Relaxed structures from a DFT study of SiI4 adsorbed on bare α-Al2O3(0001)

They can include metastable forms and reference structures, such as a clean host or a free molecule. Learned potentials proposed many of the starting structures, and made any amorphous part.

A slab (Al56I4O84Si), relaxed in r2SCAN+rVV10 with the first 35 atoms held:
145
Lattice="12.5758 0 0 -6.2879 10.891 0 0 0 28" pbc="T T F"
Al 0.001 0 5
Al 8.085 1.556 5
Al 3.594 3.112 5
Al -0.897 4.668 5
Al 7.187 6.224 5
Al 2.696 7.78 5
Al -1.796 9.335 5
O 11.002 0.59 5.137
O 1.299 1.069 5.137
O 3.871 1.453 5.137
O 6.511 2.146 5.137
O 9.383 2.625 5.137
O -0.621 3.009 5.137
O 2.019 3.702 5.137
O 4.892 4.181 5.137
O 7.464 4.565 5.137
O -2.472 5.258 5.137
O 0.401 5.737 5.137
O 2.972 6.121 5.137
O 5.612 6.814 5.137
O -4.091 7.293 5.137
O -1.519 7.677 5.137
O 1.121 8.369 5.137
O 3.994 8.848 5.137
O 6.565 9.233 5.137
O -3.37 9.925 5.137
O -0.498 10.404 5.137
O 2.074 10.789 5.137
Al 5.391 1.038 6.002
Al 0.899 2.594 6.002
Al 8.984 4.149 6.002
Al 4.492 5.705 6.002
Al 0.001 7.261 6.002
Al -4.49 8.817 6.002
Al 3.594 10.373 6.002
Al 2.695 0.52 6.284
Al 10.78 2.075 6.283
Al 6.289 3.631 6.284
Al 1.797 5.186 6.284
Al -2.694 6.741 6.284
Al 5.391 8.299 6.284
Al 0.9 9.854 6.284
O 4.276 0.062 7.286
O 6.789 0.562 7.279
O 9.594 0.931 7.277
O -0.212 1.619 7.277
O 2.302 2.116 7.282
O 5.099 2.491 7.285
O 7.867 3.174 7.28
O 10.383 3.674 7.277
O 0.613 4.048 7.28
O 3.38 4.731 7.281
O 5.892 5.229 7.281
O 8.696 5.603 7.282
O -1.11 6.288 7.28
O 1.405 6.787 7.285
O 4.205 7.155 7.281
O 6.973 7.838 7.285
O -3.088 8.339 7.286
O -0.287 8.715 7.286
O 2.479 9.396 7.282
O 4.997 9.893 7.28
O -4.777 10.266 7.28
Al 0.001 0.003 8.169
Al 8.087 1.554 8.169
Al 3.589 3.115 8.179
Al -0.9 4.667 8.169
Al 7.187 6.218 8.179
Al 2.701 7.782 8.179
Al -1.796 9.335 8.182
Al 5.388 1.039 8.579
Al 0.9 2.594 8.593
Al 8.983 4.15 8.593
Al 4.492 5.705 8.576
Al 0.004 7.263 8.579
Al -4.491 8.813 8.579
Al 3.594 10.372 8.593
O 8.367 0.108 9.47
O 11.182 0.481 9.463
O 1.115 0.969 9.47
O 3.882 1.659 9.49
O 6.676 2.032 9.479
O 9.199 2.523 9.463
O -0.617 3.22 9.463
O 2.202 3.591 9.468
O 4.707 4.097 9.489
O 7.468 4.779 9.468
O -2.293 5.148 9.47
O 0.219 5.65 9.479
O 2.992 6.323 9.489
O 5.778 6.695 9.489
O 8.302 7.2 9.49
O -1.5 7.881 9.488
O 1.294 8.257 9.49
O 3.807 8.745 9.468
O 6.581 9.433 9.479
O -3.202 9.806 9.488
O -0.684 10.318 9.488
Al 2.683 0.524 10.482
Al 10.78 2.075 10.455
Al 6.294 3.633 10.473
Al 1.797 5.181 10.473
Al -2.692 6.728 10.482
Al 5.386 8.302 10.473
Al 0.911 9.863 10.482
Al 12.57 0.005 10.743
Al 8.093 1.56 10.743
Al -0.898 4.66 10.743
Al 3.581 3.11 10.764
Al 7.196 6.213 10.765
Al 2.701 7.792 10.765
Al -1.795 9.335 10.765
O 6.974 0.456 11.627
O 9.607 1.149 11.616
O -0.407 1.521 11.616
O 2.452 2.01 11.63
O 5.11 2.7 11.625
O 7.693 3.088 11.598
O -2.01 3.554 11.617
O 0.625 4.242 11.598
O 3.188 4.633 11.633
O 6.072 5.111 11.633
O 8.713 5.785 11.631
O -1.294 6.181 11.627
O 1.581 6.673 11.625
O 4.217 7.37 11.633
O 6.786 7.742 11.625
O -2.913 8.219 11.627
O -0.27 8.926 11.627
O 2.313 9.32 11.631
O 5.158 9.786 11.598
O -4.778 10.478 11.627
O -2.203 10.861 11.627
Al 5.39 1.038 11.706
Al 4.492 5.705 11.682
Al 0.001 7.261 11.706
Al -4.49 8.816 11.705
Al 0.879 2.59 11.884
Al 8.997 4.133 11.886
Al 3.602 10.392 11.885
I 0.348 3.05 14.784
I 8.862 3.436 14.784
I 4.273 10.616 14.781
Si 10.782 2.07 15.471
I 10.78 2.068 17.908

A slab (Al56I4O84Si), relaxed in r2SCAN+rVV10 with the first 35 atoms held:
145
Lattice="12.5758 0 0 -6.2879 10.891 0 0 0 28" pbc="T T F"
Al 0.001 0 5
Al 8.085 1.556 5
Al 3.594 3.112 5
Al -0.897 4.668 5
Al 7.187 6.224 5
Al 2.696 7.78 5
Al -1.796 9.335 5
O 11.002 0.59 5.137
O 1.299 1.069 5.137
O 3.871 1.453 5.137
O 6.511 2.146 5.137
O 9.383 2.625 5.137
O -0.621 3.009 5.137
O 2.019 3.702 5.137
O 4.892 4.181 5.137
O 7.464 4.565 5.137
O -2.472 5.258 5.137
O 0.401 5.737 5.137
O 2.972 6.121 5.137
O 5.612 6.814 5.137
O -4.091 7.293 5.137
O -1.519 7.677 5.137
O 1.121 8.369 5.137
O 3.994 8.848 5.137
O 6.565 9.233 5.137
O -3.37 9.925 5.137
O -0.498 10.404 5.137
O 2.074 10.789 5.137
Al 5.391 1.038 6.002
Al 0.899 2.594 6.002
Al 8.984 4.149 6.002
Al 4.492 5.705 6.002
Al 0.001 7.261 6.002
Al -4.49 8.817 6.002
Al 3.594 10.373 6.002
Al 2.696 0.519 6.284
Al 10.781 2.075 6.284
Al 6.288 3.632 6.284
Al 1.797 5.187 6.283
Al -2.693 6.742 6.284
Al 5.39 8.298 6.284
Al 0.899 9.853 6.284
O 4.278 0.059 7.285
O 6.793 0.56 7.286
O 9.594 0.936 7.286
O -0.216 1.617 7.282
O 2.302 2.114 7.28
O 5.104 2.486 7.28
O 7.868 3.173 7.286
O 10.382 3.673 7.28
O 0.611 4.043 7.276
O 3.381 4.731 7.277
O 5.895 5.228 7.282
O 8.692 5.603 7.285
O -1.116 6.286 7.28
O 1.4 6.786 7.277
O 4.206 7.16 7.28
O 6.973 7.843 7.281
O -3.091 8.341 7.281
O -0.287 8.715 7.282
O 2.483 9.4 7.28
O 4.998 9.899 7.285
O -4.778 10.267 7.281
Al 0.006 0.003 8.179
Al 8.085 1.556 8.182
Al 3.594 3.115 8.17
Al -0.896 4.666 8.17
Al 7.182 6.227 8.179
Al 2.693 7.779 8.17
Al -1.796 9.33 8.179
Al 5.39 1.034 8.579
Al 0.899 2.593 8.593
Al 8.98 4.152 8.579
Al 4.493 5.706 8.593
Al 0 7.262 8.593
Al -4.491 8.817 8.576
Al 3.597 10.374 8.579
O 8.381 0.102 9.488
O 11.174 0.478 9.49
O 1.112 0.966 9.469
O 3.886 1.654 9.48
O 6.678 2.027 9.488
O 9.197 2.539 9.488
O -0.616 3.219 9.47
O 2.199 3.593 9.462
O 4.708 4.08 9.47
O 7.475 4.771 9.49
O -2.307 5.144 9.48
O 0.216 5.636 9.462
O 2.977 6.332 9.462
O 5.795 6.703 9.469
O 8.3 7.208 9.489
O -1.515 7.89 9.469
O 1.3 8.26 9.47
O 3.812 8.762 9.48
O 6.585 9.435 9.489
O -3.205 9.807 9.489
O -0.681 10.311 9.49
Al 2.691 0.523 10.475
Al 10.792 2.083 10.482
Al 6.275 3.637 10.482
Al 1.797 5.187 10.454
Al -2.689 6.745 10.474
Al 5.389 8.293 10.474
Al 0.901 9.84 10.482
Al 3.587 3.117 10.744
Al -0.89 4.672 10.744
Al 2.695 7.771 10.744
Al 0.006 0.013 10.764
Al 8.085 1.556 10.765
Al 7.173 6.222 10.765
Al -1.788 9.325 10.764
O 6.968 0.441 11.627
O 9.61 1.147 11.627
O -0.382 1.54 11.631
O 2.464 2.008 11.602
O 5.103 2.7 11.627
O 7.678 3.082 11.627
O -2.009 3.568 11.627
O 0.624 4.261 11.614
O 3.185 4.633 11.614
O 6.044 5.123 11.631
O 8.702 5.812 11.625
O -1.289 6.198 11.601
O 1.583 6.665 11.615
O 4.217 7.354 11.602
O 6.781 7.746 11.633
O -2.91 8.223 11.633
O -0.271 8.897 11.631
O 2.298 9.293 11.627
O 5.174 9.785 11.625
O -4.766 10.482 11.633
O -2.196 10.854 11.625
Al 5.39 1.038 11.705
Al 8.984 4.15 11.704
Al -4.491 8.817 11.682
Al 3.594 10.373 11.705
Al 0.907 2.613 11.884
Al 4.471 5.702 11.885
Al 0.014 7.245 11.884
I 1.392 2.857 14.807
I 4.005 6.013 14.809
I -0.034 6.696 14.806
Si 1.787 5.189 15.47
I 1.784 5.19 17.908

A slab (Al56I4O84Si), relaxed in r2SCAN+rVV10 with the first 35 atoms held:
145
Lattice="12.5758 0 0 -6.2879 10.891 0 0 0 28" pbc="T T F"
Al 0.001 0 5
Al 8.085 1.556 5
Al 3.594 3.112 5
Al -0.897 4.668 5
Al 7.187 6.224 5
Al 2.696 7.78 5
Al -1.796 9.335 5
O 11.002 0.59 5.137
O 1.299 1.069 5.137
O 3.871 1.453 5.137
O 6.511 2.146 5.137
O 9.383 2.625 5.137
O -0.621 3.009 5.137
O 2.019 3.702 5.137
O 4.892 4.181 5.137
O 7.464 4.565 5.137
O -2.472 5.258 5.137
O 0.401 5.737 5.137
O 2.972 6.121 5.137
O 5.612 6.814 5.137
O -4.091 7.293 5.137
O -1.519 7.677 5.137
O 1.121 8.369 5.137
O 3.994 8.848 5.137
O 6.565 9.233 5.137
O -3.37 9.925 5.137
O -0.498 10.404 5.137
O 2.074 10.789 5.137
Al 5.391 1.038 6.002
Al 0.899 2.594 6.002
Al 8.984 4.149 6.002
Al 4.492 5.705 6.002
Al 0.001 7.261 6.002
Al -4.49 8.817 6.002
Al 3.594 10.373 6.002
Al 2.696 0.519 6.284
Al 10.78 2.074 6.284
Al 6.289 3.631 6.284
Al 1.799 5.187 6.284
Al -2.695 6.743 6.284
Al 5.391 8.298 6.283
Al 0.899 9.854 6.283
O 4.278 0.064 7.281
O 6.79 0.561 7.281
O 9.594 0.935 7.282
O -0.212 1.621 7.28
O 2.304 2.119 7.285
O 5.104 2.488 7.281
O 7.871 3.17 7.285
O 10.386 3.671 7.286
O 0.611 4.047 7.285
O 3.377 4.729 7.282
O 5.895 5.226 7.28
O 8.697 5.598 7.279
O -1.114 6.285 7.286
O 1.399 6.785 7.28
O 4.204 7.155 7.277
O 6.974 7.843 7.277
O -3.087 8.339 7.282
O -0.291 8.714 7.285
O 2.477 9.397 7.28
O 4.993 9.897 7.277
O -4.777 10.271 7.28
Al 12.575 -0.001 8.169
Al 8.085 1.55 8.179
Al 3.599 3.115 8.179
Al -0.897 4.668 8.181
Al 7.188 6.226 8.169
Al 2.698 7.778 8.169
Al -1.801 9.339 8.179
Al 5.391 1.037 8.576
Al 0.902 2.595 8.579
Al 8.984 4.145 8.579
Al 4.492 5.704 8.593
Al -0.002 7.263 8.579
Al -4.49 8.817 8.593
Al 3.594 10.373 8.593
O 8.366 0.111 9.468
O 11.181 0.48 9.47
O 1.118 0.982 9.479
O 3.89 1.656 9.489
O 6.676 2.028 9.488
O 9.2 2.532 9.49
O -0.602 3.214 9.487
O 2.192 3.589 9.489
O 4.705 4.077 9.468
O 7.479 4.765 9.479
O -2.304 5.139 9.487
O 0.214 5.65 9.488
O 2.977 6.331 9.471
O 5.793 6.704 9.463
O 8.301 7.191 9.47
O -1.508 7.882 9.49
O 1.287 8.255 9.479
O 3.809 8.747 9.463
O 6.569 9.443 9.463
O -3.187 9.815 9.468
O -0.682 10.32 9.489
Al 2.695 0.513 10.472
Al 10.782 2.06 10.482
Al 6.284 3.633 10.472
Al 1.809 5.195 10.482
Al -2.707 6.747 10.482
Al 5.391 8.298 10.455
Al 0.904 9.856 10.472
Al 7.181 6.228 10.743
Al 2.703 7.782 10.744
Al 6.289 10.883 10.743
Al 8.094 1.545 10.764
Al 3.599 3.124 10.764
Al -0.897 4.668 10.764
Al -1.809 9.333 10.764
O 6.971 0.443 11.633
O 9.611 1.118 11.631
O -0.395 1.513 11.626
O 2.479 2.005 11.625
O 5.115 2.702 11.633
O 7.685 3.075 11.625
O -2.014 3.552 11.627
O 0.628 4.258 11.626
O 3.211 4.652 11.631
O 6.057 5.117 11.598
O 8.696 5.81 11.627
O -1.305 6.193 11.626
O 1.583 6.679 11.627
O 4.217 7.372 11.617
O 6.779 7.744 11.617
O -2.938 8.233 11.631
O -0.28 8.923 11.625
O 2.303 9.311 11.599
O 5.176 9.777 11.617
O -4.764 10.464 11.598
O -2.202 10.857 11.633
Al 5.391 1.037 11.683
Al 0.9 2.594 11.707
Al 8.984 4.148 11.706
Al 0 7.261 11.706
Al 4.5 5.724 11.883
Al -4.511 8.813 11.888
Al 3.607 10.356 11.883
I 5.209 5.947 14.78
I -5.048 9.302 14.78
I 3.465 9.633 14.784
Si 5.401 8.293 15.475
I 5.408 8.292 17.912

A slab (Al56I4O84Si), relaxed in r2SCAN+rVV10 with the first 35 atoms held:
145
Lattice="12.5758 0 0 -6.2879 10.891 0 0 0 28" pbc="T T F"
Al 0.001 0 5
Al 8.085 1.556 5
Al 3.594 3.112 5
Al -0.897 4.668 5
Al 7.187 6.224 5
Al 2.696 7.78 5
Al -1.796 9.335 5
O 11.002 0.59 5.137
O 1.299 1.069 5.137
O 3.871 1.453 5.137
O 6.511 2.146 5.137
O 9.383 2.625 5.137
O -0.621 3.009 5.137
O 2.019 3.702 5.137
O 4.892 4.181 5.137
O 7.464 4.565 5.137
O -2.472 5.258 5.137
O 0.401 5.737 5.137
O 2.972 6.121 5.137
O 5.612 6.814 5.137
O -4.091 7.293 5.137
O -1.519 7.677 5.137
O 1.121 8.369 5.137
O 3.994 8.848 5.137
O 6.565 9.233 5.137
O -3.37 9.925 5.137
O -0.498 10.404 5.137
O 2.074 10.789 5.137
Al 5.391 1.038 6.002
Al 0.899 2.594 6.002
Al 8.984 4.149 6.002
Al 4.492 5.705 6.002
Al 0.001 7.261 6.002
Al -4.49 8.817 6.002
Al 3.594 10.373 6.002
Al 2.695 0.519 6.283
Al 10.78 2.074 6.283
Al 6.289 3.631 6.283
Al 1.797 5.186 6.285
Al -2.694 6.743 6.285
Al 5.391 8.299 6.283
Al 0.9 9.854 6.284
O 4.279 0.064 7.281
O 6.789 0.562 7.28
O 9.591 0.935 7.28
O -0.214 1.621 7.275
O 2.303 2.119 7.28
O 5.102 2.492 7.283
O 7.868 3.172 7.283
O 10.383 3.673 7.281
O 0.611 4.049 7.283
O 3.381 4.732 7.28
O 5.896 5.228 7.283
O 8.696 5.598 7.28
O -1.112 6.285 7.288
O 1.403 6.785 7.288
O 4.205 7.155 7.281
O 6.972 7.839 7.28
O -3.086 8.338 7.283
O -0.288 8.713 7.288
O 2.477 9.396 7.283
O 4.992 9.895 7.275
O -4.776 10.267 7.275
Al 0.001 0 8.16
Al 8.084 1.552 8.175
Al 3.591 3.115 8.176
Al -0.899 4.663 8.18
Al 7.191 6.225 8.176
Al 2.701 7.781 8.18
Al -1.799 9.339 8.18
Al 5.389 1.039 8.577
Al 0.9 2.594 8.593
Al 8.983 4.148 8.577
Al 4.494 5.706 8.577
Al 0.001 7.261 8.581
Al -4.491 8.816 8.592
Al 3.593 10.374 8.593
O 8.364 0.108 9.469
O 11.18 0.482 9.459
O 1.116 0.968 9.458
O 3.886 1.659 9.481
O 6.677 2.03 9.485
O 9.198 2.536 9.481
O -0.614 3.222 9.47
O 2.201 3.595 9.469
O 4.708 4.095 9.485
O 7.481 4.767 9.485
O -2.306 5.14 9.489
O 0.216 5.648 9.493
O 2.991 6.324 9.489
O 5.783 6.698 9.481
O 8.302 7.189 9.469
O -1.504 7.881 9.493
O 1.29 8.254 9.493
O 3.806 8.748 9.471
O 6.569 9.441 9.459
O -3.19 9.813 9.471
O -0.683 10.32 9.49
Al 2.685 0.519 10.465
Al 10.786 2.066 10.465
Al 6.289 3.631 10.481
Al 1.798 5.177 10.483
Al -2.702 6.746 10.484
Al 5.395 8.307 10.465
Al 0.906 9.86 10.484
Al 0.001 0.001 10.724
Al 8.091 1.548 10.756
Al 3.583 3.111 10.756
Al -0.894 4.657 10.765
Al 7.191 6.233 10.756
Al 2.704 7.788 10.765
Al -1.807 9.338 10.765
O 6.969 0.448 11.633
O 9.611 1.129 11.606
O -0.401 1.514 11.607
O 2.461 2.004 11.607
O 5.107 2.7 11.623
O 7.685 3.073 11.623
O -2.014 3.549 11.63
O 0.625 4.231 11.631
O 3.192 4.632 11.633
O 6.073 5.119 11.623
O 8.704 5.812 11.633
O -1.301 6.187 11.628
O 1.582 6.671 11.627
O 4.223 7.372 11.63
O 6.793 7.759 11.607
O -2.935 8.236 11.632
O -0.278 8.925 11.628
O 2.313 9.316 11.631
O 5.18 9.786 11.608
O -4.775 10.483 11.606
O -2.207 10.862 11.63
Al 5.388 1.038 11.699
Al 8.984 4.147 11.699
Al 4.493 5.707 11.7
Al 0.001 7.261 11.691
Al 0.89 2.574 11.886
Al -4.503 8.834 11.879
Al 3.616 10.375 11.883
I 0.878 2.225 14.818
I -4.846 9.043 14.828
I 3.925 10.6 14.819
Si -0.013 0.025 15.469
I -0.017 0.037 17.907

A slab (Al56I4O84Si), relaxed in r2SCAN+rVV10 with the first 35 atoms held:
145
Lattice="12.5758 0 0 -6.2879 10.891 0 0 0 28" pbc="T T F"
Al 0.001 0 5
Al 8.085 1.556 5
Al 3.594 3.112 5
Al -0.897 4.668 5
Al 7.187 6.224 5
Al 2.696 7.78 5
Al -1.796 9.335 5
O 11.002 0.59 5.137
O 1.299 1.069 5.137
O 3.871 1.453 5.137
O 6.511 2.146 5.137
O 9.383 2.625 5.137
O -0.621 3.009 5.137
O 2.019 3.702 5.137
O 4.892 4.181 5.137
O 7.464 4.565 5.137
O -2.472 5.258 5.137
O 0.401 5.737 5.137
O 2.972 6.121 5.137
O 5.612 6.814 5.137
O -4.091 7.293 5.137
O -1.519 7.677 5.137
O 1.121 8.369 5.137
O 3.994 8.848 5.137
O 6.565 9.233 5.137
O -3.37 9.925 5.137
O -0.498 10.404 5.137
O 2.074 10.789 5.137
Al 5.391 1.038 6.002
Al 0.899 2.594 6.002
Al 8.984 4.149 6.002
Al 4.492 5.705 6.002
Al 0.001 7.261 6.002
Al -4.49 8.817 6.002
Al 3.594 10.373 6.002
Al 2.694 0.516 6.276
Al 10.779 2.076 6.282
Al 6.297 3.636 6.286
Al 1.794 5.191 6.285
Al -2.698 6.74 6.283
Al 5.391 8.297 6.281
Al 0.902 9.854 6.285
O 4.28 0.073 7.292
O 6.793 0.566 7.287
O 9.591 0.93 7.274
O -0.212 1.622 7.274
O 2.305 2.126 7.279
O 5.101 2.487 7.29
O 7.866 3.175 7.28
O 10.382 3.677 7.268
O 0.625 4.049 7.295
O 3.367 4.738 7.285
O 5.885 5.237 7.274
O 8.697 5.601 7.278
O -1.107 6.29 7.283
O 1.403 6.786 7.29
O 4.197 7.159 7.289
O 6.971 7.836 7.28
O -3.084 8.33 7.265
O -0.28 8.713 7.284
O 2.476 9.395 7.288
O 4.991 9.887 7.266
O -4.774 10.266 7.265
Al 3.588 3.126 8.118
Al 6.286 10.879 8.146
Al 8.097 1.565 8.179
Al -0.908 4.668 8.155
Al 7.188 6.214 8.189
Al 2.69 7.778 8.194
Al -1.786 9.318 8.161
Al 5.416 1.041 8.589
Al 0.884 2.613 8.624
Al 8.981 4.172 8.617
Al 4.499 5.745 8.594
Al 0.003 7.257 8.602
Al -4.507 8.777 8.583
Al 3.587 10.363 8.578
O 11.183 0.475 9.424
O 1.145 0.983 9.427
O -0.649 3.247 9.439
O 4.741 4.107 9.439
O -3.169 9.771 9.395
O 8.375 0.116 9.483
O 3.833 1.688 9.508
O 6.686 2.052 9.49
O 9.212 2.534 9.454
O 7.458 4.794 9.45
O -2.285 5.157 9.477
O 0.232 5.641 9.491
O 2.985 6.314 9.518
O 5.793 6.725 9.49
O 8.308 7.184 9.467
O -1.503 7.891 9.496
O 1.292 8.259 9.5
O 3.813 8.756 9.488
O 6.585 9.465 9.453
O -0.683 10.323 9.486
O 2.203 3.556 9.562
Al 2.696 0.39 10.232
Al 10.777 2.056 10.357
Al 6.378 3.671 10.492
Al -2.73 6.759 10.519
Al 5.43 8.32 10.486
Al 0.906 9.88 10.488
Al 3.7 3.237 10.626
Al 1.748 5.143 10.578
Al 0.028 0.061 10.729
Al -0.922 4.735 10.701
Al 8.101 1.604 10.78
Al 7.23 6.249 10.793
Al 2.704 7.778 10.773
Al -1.805 9.34 10.765
O 4.037 0.059 11.538
O -0.412 1.571 11.497
O -4.703 10.587 11.528
O 6.961 0.486 11.635
O 9.63 1.16 11.595
O 5.08 2.711 11.609
O 7.763 3.145 11.6
O 6.061 5.14 11.622
O 8.738 5.752 11.605
O -1.301 6.24 11.621
O 4.229 7.38 11.65
O 6.845 7.812 11.62
O -2.975 8.299 11.631
O -0.288 8.959 11.649
O 2.308 9.322 11.627
O 5.204 9.824 11.607
O 0.544 4.233 11.669
O 3.201 4.595 11.661
O 1.574 6.676 11.662
Al 5.381 1.057 11.811
O -1.918 3.575 11.77
Al 4.485 5.719 11.81
Al 0.003 7.296 11.8
Al 3.616 10.39 11.758
Al -4.513 8.944 12.054
Al 9.007 4.17 12.289
Al -0.282 2.947 12.49
O 0.269 2.383 14.044
I 3.557 2.083 14.677
I -5.236 9.827 14.683
I 9.122 4.096 14.822
Si 1.188 1.493 14.959
I 0.546 1.738 17.282
